Relaxed structures: amorphous Ge17Te75Se8

A learned potential made each cell by melting and quenching, and DFT then relaxed it at 0 K.

A cell of the glass, with its volume free (17 Ge, 8 Se and 75 Te atoms), relaxed in r2SCAN+rVV10:
100
Lattice="15.2821 0 0 0 15.2821 0 0 0 15.2821" pbc="T T T"
Te 13.838 2.979 0.002
Se 9.375 12.413 0.153
Te 15.092 0.469 0.543
Ge 1.47 5.706 0.535
Te 4.743 8.023 0.537
Te 2.06 13.362 0.877
Te 4.827 1.033 1.157
Te 9.403 5.097 1.219
Te 3.367 10.707 1.168
Ge 10.469 2.658 1.622
Te 1.256 3.151 1.659
Ge 12.923 7.534 1.728
Te 0.034 8.805 1.794
Te 11.624 9.836 1.772
Te 8.787 0.733 2.222
Ge 8.483 11.923 2.279
Te 11.853 13.73 2.294
Te 5.714 3.474 2.51
Te 6.357 13.351 2.708
Te 7.866 9.451 2.846
Te 3.068 14.884 2.91
Te 12.74 2.654 2.959
Te 1.591 6.844 3.083
Ge 13.691 10.368 3.333
Te 14.208 12.964 3.439
Te 6.497 6.238 3.804
Se 12.496 6.385 3.772
Te 9.294 5.734 3.997
Te 4.219 9.692 3.981
Te 7.404 1.998 4.225
Te 10.021 12.452 4.364
Te 3.151 4.223 4.79
Ge 11.028 8.065 4.929
Ge 6.586 10.259 4.975
Te 11.25 2.134 5.367
Te 7.204 12.888 5.401
Te 0.174 1.506 5.497
Te 1.883 13.113 5.554
Te 13.73 9.212 5.719
Te 2.356 10.423 5.858
Ge 5.149 5.516 5.976
Te 4.114 1.189 6.093
Te 14.79 5.711 6.47
Ge 13.251 1.555 6.895
Ge 2.006 5.264 6.921
Te 10.989 6.076 6.892
Te 4.365 13.849 7.016
Te 8.978 0.072 7.084
Te 7.169 8.922 7.092
Te 13.388 11.66 7.06
Te 3.655 7.263 7.335
Te 6.527 3.829 7.446
Ge 1.883 1.703 7.467
Te 10.787 11.214 7.789
Te 12.713 14.693 8.294
Te 7.517 11.614 8.404
Te 9.33 2.466 8.527
Se 13.538 3.222 8.565
Se 2.214 3.694 8.711
Te 0.838 8.845 8.792
Te 7.844 5.832 8.873
Ge 14.524 6.739 8.874
Te 6.942 14.55 8.888
Te 12.015 7.451 9.019
Se 1.737 0.054 9.162
Te 5.101 10.918 9.763
Ge 14.78 14.895 9.9
Ge 11.085 10.725 10.376
Ge 12.674 2.375 10.61
Se 0.251 12.776 10.659
Te 5.798 5.598 10.769
Te 10.22 1.563 10.925
Te 2.488 8.102 10.88
Se 13.235 9.797 10.934
Te 9.187 9.051 11.043
Te 4.6 13.275 11.047
Te 15.15 5.58 11.193
Te 4.195 2.397 11.531
Te 11.39 13.012 11.692
Se 14.171 0.935 11.781
Te 12.625 4.719 11.756
Ge 13.709 11.9 11.938
Te 6.664 1.313 12.069
Te 7.166 6.686 12.904
Te 2.389 1.053 13.135
Te 10.865 7.959 13.102
Te 1.029 8.794 13.137
Te 9.193 4.707 13.252
Te 5.051 8.99 13.283
Te 2.891 10.991 13.625
Te 5.366 13.014 13.72
Te 7.509 2.733 14.247
Te 7.441 10.952 14.245
Te 14.515 11.81 14.431
Te 11.308 1.863 14.532
Te 12.965 14.165 14.804
Te 13.013 6.172 14.856
Te 4.038 5.109 15.001
Ge 3.107 2.615 15.114
Te 8.992 8.373 15.107

A cell of the glass, with its volume free (17 Ge, 8 Se and 75 Te atoms), relaxed in r2SCAN+rVV10:
100
Lattice="15.2657 0 0 0 15.2657 0 0 0 15.2657" pbc="T T T"
Te 14.978 11.848 0.189
Te 14.743 7.848 0.261
Se 6.809 2.751 0.436
Te 10.294 3.954 0.444
Te 8.9 7.556 0.47
Te 9.103 10.279 0.966
Te 1.274 5.023 1.155
Te 11.359 1.385 1.251
Te 6.292 10.489 1.285
Te 4.662 14.291 1.424
Te 3.087 9.391 1.623
Te 3.085 2.979 1.73
Se 8.727 13.421 1.698
Ge 0.47 9.8 1.751
Te 0.275 14.486 1.805
Te 12.794 7.183 2.146
Ge 6.509 12.811 2.452
Te 12.42 13.936 2.558
Te 13.018 4.549 2.831
Ge 7.696 7.46 2.918
Ge 10.937 9.867 2.935
Te 8.143 4.804 3.245
Te 7.665 1.247 3.284
Te 0.079 1.543 3.477
Te 4.536 6.33 3.494
Te 2.181 12.867 3.465
Ge 10.045 13.421 3.731
Se 10.101 7.632 3.801
Te 14.164 10.209 3.949
Ge 13.333 0.184 4.51
Te 4.095 10.791 4.542
Ge 6.06 4.577 4.696
Te 5.413 2.055 4.766
Te 11.32 1.771 4.964
Te 2.356 6.823 5.092
Te 10.128 11.195 5.058
Te 6.314 12.809 5.105
Te 14.451 4.671 5.243
Ge 0.306 12.114 5.185
Te 8.507 14.85 5.379
Te 2.292 0.305 5.545
Te 2.692 3.053 6.392
Te 9.702 8.002 6.36
Te 6.948 8.12 6.425
Te 13.885 13.766 6.408
Te 12.89 6.54 6.548
Te 14.581 8.73 6.742
Te 9.355 4.73 7.175
Ge 3.895 10.623 7.227
Te 12.356 2.884 7.306
Te 6.65 5.404 7.264
Te 3.639 7.851 7.328
Te 4.014 14.379 7.404
Te 1.258 11.209 7.479
Te 8.224 2.246 8.137
Te 9.81 13.151 8.457
Te 3.981 2.785 8.822
Te 0.68 5.197 8.799
Te 10.736 1.22 8.932
Te 8.786 10.576 8.859
Te 0.749 7.922 9.241
Te 2.039 14.483 9.404
Te 7.525 14.458 9.375
Te 12.897 11.364 9.494
Se 11.107 7.535 9.661
Te 13.515 4.33 10.181
Te 6.463 8.445 10.21
Te 1.816 1.99 10.276
Ge 10.883 9.846 10.255
Te 5.181 12.128 10.271
Te 13.655 15.203 10.727
Te 3.204 10.151 10.856
Te 4.197 6.517 11.087
Ge 12.803 6.694 11.12
Se 14.625 8.145 11.439
Te 0.99 11.613 11.532
Te 10.931 3.215 11.563
Te 4.011 14.215 11.594
Te 12.492 12.816 11.849
Te 5.844 2.685 11.921
Te 8.35 15.034 11.959
Te 1.999 5.051 12.31
Ge 12.527 1.334 12.627
Te 8.154 11.452 12.587
Ge 5.769 5.226 12.72
Te 8.29 5.639 12.718
Te 6.522 9.293 12.862
Te 10.683 10.236 12.857
Se 11.999 6.66 13.376
Ge 8.415 3.006 13.678
Ge 11.983 4.304 13.738
Te 1.846 12.752 13.903
Te 14.147 2.844 14.022
Te 6.138 14.331 14.086
Te 10.901 15.178 14.208
Ge 5.366 1.614 14.258
Te 2.518 8.687 14.281
Ge 2.78 6.056 14.542
Se 3.031 1.55 14.873
Se 5.077 5.645 14.965

A cell of the glass, with its volume free (17 Ge, 8 Se and 75 Te atoms), relaxed in r2SCAN+rVV10:
100
Lattice="15.2162 0 0 0 15.2162 0 0 0 15.2162" pbc="T T T"
Se 2.837 2.978 0.016
Ge 12.185 13.928 0.069
Te 6.768 3.89 0.19
Ge 6.255 10.052 0.222
Ge 4.326 4.704 0.738
Te 12.907 1.119 0.811
Te 10.447 5.649 0.767
Te 1.93 14.477 0.889
Ge 6.571 1.449 1.146
Te 3.828 10.228 1.248
Te 8.335 11.351 1.321
Te 9.063 0.901 1.607
Ge 2.961 1.456 1.82
Ge 12.729 10.886 2.2
Ge 13.766 7.311 2.406
Te 11.182 13.006 2.351
Se 5.048 1.416 2.997
Se 4.415 5.366 2.987
Te 15.181 11.585 3.03
Te 9.988 2.975 3.296
Ge 6.637 4.214 3.283
Te 11.777 8.727 3.342
Te 13.597 4.887 3.352
Te 7.891 6.596 3.429
Te 6.046 13.14 3.364
Te 1.18 5.156 3.597
Te 0.709 8.069 3.712
Te 4.698 9.197 3.725
Te 8.711 10.141 3.762
Te 14.578 14.081 3.769
Te 1.452 2.136 3.902
Te 11.674 1.398 4.813
Te 10.015 5.902 5.035
Ge 7.698 12.124 5.139
Te 3.883 13.505 5.05
Te 7.414 1.425 5.313
Ge 4.212 10.979 5.588
Se 9.737 13.194 5.826
Te 3.386 2.381 5.926
Te 6.029 3.796 6.138
Te 4.646 6.615 6.438
Te 14.71 7.845 6.483
Te 14.039 13.886 6.593
Te 13.727 11.08 6.652
Te 2.485 9.408 6.838
Te 0.414 3.851 7.077
Te 7.341 8.158 7.12
Te 6.363 11.145 7.188
Se 6.766 15.06 7.201
Te 10.791 1.593 7.421
Te 8.523 5.524 7.419
Te 9.97 9.399 7.444
Te 12.41 6.845 7.609
Ge 9.126 14.692 7.609
Ge 0.76 11.02 7.974
Te 1.722 13.407 8.075
Te 13.17 4.243 8.397
Te 0.338 1.592 8.649
Te 3.851 5.725 8.944
Ge 11.416 11.975 8.947
Te 4.3 1.135 9.259
Te 3.705 11.907 9.584
Te 7.821 2.121 9.794
Te 2.1 7.875 9.773
Te 8.97 13.257 9.868
Ge 9.949 8.792 9.962
Te 6.453 6.095 10.16
Se 0.207 10.253 10.224
Te 13.011 13.917 10.194
Te 10.578 6.195 10.269
Te 2.17 2.261 10.606
Te 10.405 2.044 10.894
Se 7.814 9.219 10.895
Te 5.199 14.329 10.947
Te 11.7 10.298 11.093
Ge 10.768 14.641 11.269
Ge 1.874 11.535 11.489
Te 0.775 6.176 11.625
Te 6.621 3.82 11.688
Te 13.605 2.422 11.868
Te 1.024 14.003 11.868
Te 12.652 6.871 12.073
Te 3.198 5.104 12.43
Te 7.12 0.557 12.59
Te 8.742 11.017 12.558
Te 6.008 11.373 13.152
Ge 12.829 4.515 13.259
Te 3.206 14.48 13.534
Te 2.249 10.148 13.565
Te 10.033 14.03 13.756
Te 14.865 1.276 14.138
Se 10.692 3.919 14.123
Te 14.156 12.551 14.225
Te 3.638 6.808 14.577
Te 6.931 7.62 14.646
Te 9.714 7.932 14.597
Te 14.922 4.729 14.826
Te 12.677 10.33 14.878
Te 6.18 14.533 14.938
Te 14.619 7.467 15.105

A cell of the glass, with its volume free (17 Ge, 8 Se and 75 Te atoms), relaxed in r2SCAN+rVV10:
100
Lattice="15.2355 0 0 0 15.2355 0 0 0 15.2355" pbc="T T T"
Te 6.073 2.935 0.089
Te 13.03 11.368 0.141
Te 11.794 14.325 0.308
Te 3.801 6.202 0.431
Te 14.264 3.254 0.559
Te 0.343 12.413 0.746
Te 11.022 6.577 0.953
Te 6.138 9.518 1.181
Te 10.474 1.38 1.339
Te 13.605 7.527 1.489
Te 3.576 10.124 1.807
Te 4.051 13.644 1.826
Te 3.989 2.743 1.864
Te 2.277 7.608 2.216
Ge 12.614 2.38 2.407
Te 15.169 4.952 2.593
Te 7.29 12.937 2.823
Te 10.138 12.852 2.892
Te 8.175 3.488 2.976
Ge 4.792 0.596 3.079
Te 10.208 10.073 3.075
Te 7.412 0.564 3.284
Te 14.029 0.586 3.704
Te 6.829 5.927 3.893
Te 12.148 4.39 4.023
Te 0.86 2.716 4.246
Te 0.738 12.271 4.395
Te 14.834 9.759 4.467
Te 3.16 4.765 4.787
Ge 10.011 3.191 4.892
Te 5.871 8.552 5.011
Te 3.454 0.269 5.305
Te 7.011 11.688 5.399
Se 10.218 0.908 5.466
Te 11.273 9.429 5.565
Te 3.05 8.567 5.729
Te 11.721 13.042 5.817
Ge 12.557 0.407 6.175
Ge 3.91 2.694 6.204
Se 6.252 2.606 6.345
Ge 6.839 4.909 6.305
Te 9.087 8.276 6.838
Te 9.39 4.781 6.892
Te 0.371 13.368 6.88
Te 4.159 11.826 6.982
Te 7.899 13.747 7.08
Ge 0.461 1.733 7.166
Ge 2.741 5.995 7.201
Te 0.398 9.293 7.27
Te 14.746 6.607 7.403
Te 13.581 3.45 7.57
Ge 5.121 8.9 7.627
Te 12.124 7.591 8.117
Te 5.428 6.086 8.181
Te 13.07 12.33 8.159
Te 2.51 3.182 8.373
Ge 5.684 13.389 8.437
Te 7.807 10.106 8.643
Se 8.188 1.344 8.795
Se 2.459 11.945 8.971
Se 4.601 0.153 9.115
Te 10.445 12.328 9.437
Se 15.21 0.438 9.554
Se 11.652 0.573 9.754
Ge 13.489 2.058 9.758
Te 10.384 4.508 10.062
Te 1.033 8.956 10.312
Ge 6.452 0.973 10.405
Ge 9.847 1.988 10.367
Te 8.196 7.96 10.413
Te 0.315 6.283 10.685
Te 6.159 12.079 10.698
Te 3.726 10.477 10.754
Te 12.048 8.104 10.864
Te 5.732 3.315 11.22
Te 13.618 10.357 11.303
Te 1.552 1.945 11.578
Te 14 3.54 11.934
Te 4.424 6.502 11.87
Te 11.514 12.355 12.016
Te 0.538 13.16 11.966
Te 7.762 14.629 12.118
Ge 6.598 7.749 12.491
Te 11.383 4.468 12.656
Te 8.962 11.265 12.828
Te 9.266 1.655 12.887
Te 3.93 14.973 13.089
Ge 4.558 2.311 13.323
Se 2.479 3.442 13.548
Te 0.643 6.405 13.485
Te 13.027 0.866 13.639
Te 0.522 0.149 13.688
Ge 2.976 7.88 13.734
Te 6.03 10.069 13.651
Te 8.303 6.252 13.755
Ge 10.673 7.742 13.781
Te 1.875 11.582 13.834
Te 14.129 8.829 14.33
Te 5.782 13.989 14.862
Te 9.911 9.972 15.06

A cell of the glass, with its volume free (17 Ge, 8 Se and 75 Te atoms), relaxed in r2SCAN+rVV10:
100
Lattice="15.1862 0 0 0 15.1862 0 0 0 15.1862" pbc="T T T"
Ge 1.173 5.539 0.219
Te 11.69 10.192 0.291
Te 10.549 6.145 0.399
Ge 13.686 13.254 0.488
Se 0.727 7.83 0.748
Ge 8.965 1.605 0.936
Te 7.279 3.608 0.901
Se 11.418 13.809 0.928
Te 4.73 8.541 1.21
Se 3.45 1.384 1.346
Te 0.183 15.021 1.313
Se 11.12 2.447 1.488
Te 14.077 10.887 1.603
Te 5.477 12.136 2.013
Te 12.735 6.157 2.099
Te 0.305 4.025 2.206
Te 9.676 8.916 2.542
Ge 8.111 12.463 2.464
Ge 11.729 0.373 2.556
Ge 8.299 15.011 2.583
Ge 2.552 2.81 3.035
Ge 6.497 2.986 3.303
Te 2.259 9.906 3.424
Se 6.273 0.633 3.576
Te 14.115 0.499 3.692
Te 3.519 14 3.812
Te 10.328 11.224 3.91
Te 4.42 4.398 4.023
Te 7.599 7.624 4.219
Se 10.079 15.102 4.208
Te 11.26 6.157 4.441
Se 8.339 3.547 4.706
Te 12.974 10.044 4.678
Te 6.063 9.894 4.751
Te 1.943 1.081 4.927
Te 12.115 3.69 5.394
Te 2.173 7.962 5.366
Te 2.72 11.946 5.453
Te 14.776 4.346 5.82
Te 6.96 13.185 5.908
Te 13.006 13.461 6.189
Ge 8.046 10.801 6.422
Te 12.523 8.241 6.746
Te 8.764 6.694 6.776
Ge 7.37 3.103 6.857
Te 5.423 1.356 7.131
Te 4.316 8.665 7.117
Te 12.942 0.828 7.309
Te 6.28 5.371 7.556
Te 8.635 14.327 7.791
Te 3.788 3.492 7.927
Te 3.059 14.048 7.902
Te 11.377 12.154 8.07
Te 9.361 2.306 8.369
Te 14.994 4.046 8.516
Te 13.549 10.329 8.464
Te 0.221 1.288 8.812
Te 10.399 4.834 8.799
Te 3.137 6.855 8.958
Te 6.97 10.344 8.967
Te 9.466 9.062 9.268
Te 0.351 7.301 9.377
Te 0.948 12.897 9.373
Te 5.09 12.872 9.431
Ge 6.767 14.992 9.785
Te 11.811 14.85 10.097
Te 12.577 6.859 10.318
Te 2.52 2.846 10.545
Te 2.197 10.754 10.516
Te 6.833 7.168 10.626
Ge 12.742 9.342 10.841
Ge 4.011 0.59 11.074
Te 12.841 2.098 11.185
Te 9.55 5.432 11.507
Te 10.423 10.461 11.542
Te 7.927 12.99 11.455
Te 5.429 5.115 11.736
Ge 0.504 7.539 12.012
Te 7.65 3.458 12.184
Te 3.063 8.033 12.397
Te 11.286 13.409 12.519
Se 14.39 9.563 12.59
Te 3.663 11.964 12.607
Te 7.129 9.08 12.774
Te 2.146 14.725 12.792
Te 11.223 3.418 12.926
Te 14.01 13.28 13.059
Te 5.296 1.661 13.225
Te 1.022 2.121 13.206
Te 14.922 5.276 13.174
Te 9.03 0.637 13.676
Te 12.14 7.833 14.036
Ge 7.617 13.641 13.953
Ge 3.239 2.682 14.536
Te 1.977 11.372 14.779
Te 6.766 7.38 14.875
Ge 2.616 8.837 14.858
Te 3.712 5.167 15.094
Te 8.576 11.566 15.133
Te 5.349 14.114 15.178

A cell of the glass, with its volume free (17 Ge, 8 Se and 75 Te atoms), relaxed in r2SCAN+rVV10:
100
Lattice="15.2619 0 0 0 15.2619 0 0 0 15.2619" pbc="T T T"
Ge 14.715 2.069 0.01
Te 14.489 8.725 0.065
Te 6.581 5.322 0.276
Te 3.396 7.457 0.28
Te 4.784 14.924 0.443
Ge 7.648 9.772 0.536
Te 0.208 12.853 0.625
Te 11.608 12.07 0.672
Ge 11.998 8.171 1.184
Te 8.769 0.739 1.681
Se 8.252 7.823 1.736
Te 6.298 11.549 1.942
Te 6.21 1.551 2.061
Te 2.666 14.866 2.211
Te 2.844 3.448 2.276
Te 11.853 5.847 2.354
Te 14.915 1.217 2.457
Te 0.264 10.805 2.515
Te 3.868 5.995 2.662
Te 3.16 10.686 2.715
Te 12.167 1.724 2.816
Te 11.541 9.952 3.065
Te 7.801 4.395 3.467
Te 8.93 14.334 3.929
Te 6.956 8.174 4.097
Te 7.626 10.857 4.28
Te 4.577 14.374 4.594
Te 10.933 7.763 4.793
Te 9.885 3.249 4.896
Te 2.333 3.187 5.003
Se 0.742 13.947 5.037
Te 14.213 4.75 5.05
Te 12.018 13.462 5.13
Te -0.001 8.584 5.339
Te 12.571 0.902 5.435
Te 3.025 10.471 5.472
Te 6.151 4.967 5.626
Te 4.903 2.495 5.742
Te 8.31 1.02 5.822
Ge 13.222 7.079 5.902
Ge 2.763 13.067 5.932
Ge 14.291 12.838 6.262
Te 5.965 9.137 6.96
Ge 14.588 10.485 6.973
Te 6.198 14.408 7.121
Ge 14.762 4.026 7.541
Te 7.903 12.204 7.575
Te 8.682 8.881 7.808
Te 12.185 4.16 7.919
Te 0.224 1.546 7.96
Te 12.336 10.044 8.146
Te 8.866 5.718 8.198
Te 4.723 6.991 8.344
Se 2.982 13.686 8.253
Te 12.74 7.268 8.48
Se 1.079 10.369 8.617
Te 10.067 13.47 8.625
Se 14.175 13.604 8.574
Te 8.476 3.001 8.832
Te 1.078 5.72 8.782
Te 3.218 4.037 9.015
Ge 1.012 12.681 9.172
Ge 6.943 6.581 9.754
Te 11.745 1.033 10.259
Ge 14.337 1.538 10.354
Ge 11.986 3.604 10.468
Te 7.941 8.884 10.514
Te 6.499 0.433 10.664
Te 5.141 12.227 10.899
Te 3.717 9.87 10.984
Te 3.807 0.252 11.339
Ge 8.243 3.691 11.326
Se 14.203 3.717 11.361
Te 9.224 13.398 11.363
Te 2.567 2.782 11.47
Se 6.362 5.172 11.552
Te 1.124 12.971 11.791
Te 1.116 7.435 11.932
Te 10.417 4.969 12.033
Te 10.506 10.98 12.007
Te 13.413 11.529 12.035
Ge 15.006 15.222 12.224
Te 13.745 7.751 12.731
Te 7.782 1.679 12.922
Ge 5.969 11.708 13.333
Te 2.313 9.787 13.444
Te 12.838 14.411 13.448
Te 6.472 9.13 13.538
Te 2.994 5.396 13.615
Se 1.118 0.876 13.981
Te 10.617 8.194 14.245
Te 7.851 13.257 14.226
Te 12.271 1.754 14.406
Te 4.801 3.423 14.624
Ge 9.669 10.813 14.623
Ge 13.774 11.278 14.644
Te 3.761 12.027 14.692
Te 12.449 4.94 15.018
Te 8.868 3.902 15.098
Te 15.176 4.652 15.081
